Relaxed surfaces of CaB2 (P6/mmm)

Miller indices refer to the conventional cell with roughly a = 3.2 Å, c = 4.1 Å. A slab's termination, or an adsorbate's site, needn't be the most stable one. Unless it was free, the lattice is the bulk crystal's, which may come from another functional.

A (21-30) slab (20 B and 10 Ca atoms), relaxed in r2SCAN with the first 12 atoms held:
30
Lattice="4.0712 0 0 0 8.5186 0 0 0 25.2077" pbc="T T F"
B 2.036 0 10.672
Ca 0 6.693 11.023
B 2.036 4.868 11.374
B 2.036 3.042 11.726
Ca 0 1.217 12.077
B 2.036 7.91 12.428
B 2.036 6.085 12.779
Ca 0 4.259 13.131
B 2.036 2.434 13.482
B 2.036 0.608 13.833
Ca 0 7.302 14.185
B 2.036 5.476 14.536
Ca 0 3.923 6.871
B 2.036 6.048 8.297
Ca 0 0.498 8.525
B 2.036 4.403 8.482
B 2.036 2.723 8.645
B 2.036 7.232 9.445
B 2.036 5.484 9.84
Ca 0 3.647 10.024
B 2.036 1.818 10.224
B 2.036 3.658 14.984
Ca 0 1.83 15.183
B 2.036 8.511 15.368
B 2.036 6.763 15.763
B 2.036 2.753 16.563
B 2.036 1.073 16.726
Ca 0 4.978 16.682
B 2.036 7.946 16.91
Ca 0 1.554 18.337

A (21-31) slab (20 B and 10 Ca atoms), relaxed in r2SCAN with the first 12 atoms held:
30
Lattice="5.1905 0 0 0.1975 6.9018 0 0 0 25.0526" pbc="T T F"
Ca 4.192 0.029 10.571
B 4.79 2.714 10.741
B 1.794 6.555 11.421
Ca 2.195 2.339 11.591
B 2.793 5.024 11.761
B 4.79 1.963 12.441
Ca 0.197 4.649 12.611
B 0.598 0.433 12.781
B 2.793 4.273 13.462
Ca 3.193 0.057 13.632
B 3.791 2.743 13.802
B 0.795 6.583 14.482
Ca 4.98 6.411 6.966
Ca 3.685 2.672 8.165
B 1.45 1.011 8.414
B 2.68 6.609 8.536
B 3.643 5.212 8.81
Ca 1.158 4.574 9.43
B 0.603 1.832 9.562
B 1.546 0.347 9.913
B 3.742 4.261 10.384
Ca 1.146 2.327 14.64
B 1.818 5.065 14.93
B 3.775 2.074 15.286
B 4.761 0.516 15.682
Ca 4.56 4.661 15.937
B 2.142 4.066 16.26
B 2.927 2.707 16.69
B 4.04 1.464 16.78
Ca 1.792 0.054 17.005

A (11-21) slab (20 B and 10 Ca atoms), relaxed in r2SCAN with the first 12 atoms held:
30
Lattice="5.1905 0 0 2.1947 4.7037 0 0 0 29.2421" pbc="T T F"
B 4.79 0.847 12.001
B 2.793 3.983 12.001
Ca 5.388 3.432 12.75
B 3.791 1.313 13.498
B 2.793 2.881 13.498
Ca 1.196 0.762 14.247
B 3.791 0.211 14.995
B 1.794 3.347 14.995
Ca 4.389 2.796 15.744
B 2.793 0.677 16.492
B 1.794 2.245 16.492
Ca 0.197 0.126 17.241
Ca 1.963 1.25 7.188
B 4.637 2.025 8.518
B 3.796 3.346 8.518
B 5.775 1.329 9.313
B 3.646 4.672 9.313
Ca 6.35 4.044 9.436
B 4.815 1.998 10.576
B 3.847 3.519 10.576
Ca 2.292 1.46 11.228
B 5.97 2.741 17.999
B 5.009 4.251 17.999
Ca 3.329 2.12 18.703
B 1.791 0.077 19.482
B 0.827 1.591 19.482
Ca 6.645 4.233 20.378
B 4.983 2.234 20.719
B 4.132 3.571 20.719
Ca 2.038 1.298 21.911

A (10-11) slab (14 B and 7 Ca atoms), relaxed in r2SCAN:
21
Lattice="3.2197 0 0 1.6099 4.9345 0 0 0 29.5899" pbc="T T F"
B 1.61 1.871 7.223
B 3.22 1.643 7.315
Ca 3.22 4.222 7.63
Ca 1.61 1.834 9.951
B 1.61 4.414 10.064
B 3.22 4.078 10.471
B 3.22 2.893 12.143
Ca 3.22 0.271 12.518
B 1.61 2.454 12.794
B 1.61 1.345 14.436
Ca 3.22 3.567 14.795
B 3.22 0.854 15.154
B 1.61 4.68 16.796
Ca 1.61 1.927 17.072
B 3.22 4.241 17.447
B 3.22 3.055 19.119
B 1.61 2.719 19.526
Ca 3.22 0.365 19.639
Ca 3.22 2.911 21.959
B 1.61 0.556 22.274
B 3.22 0.328 22.367
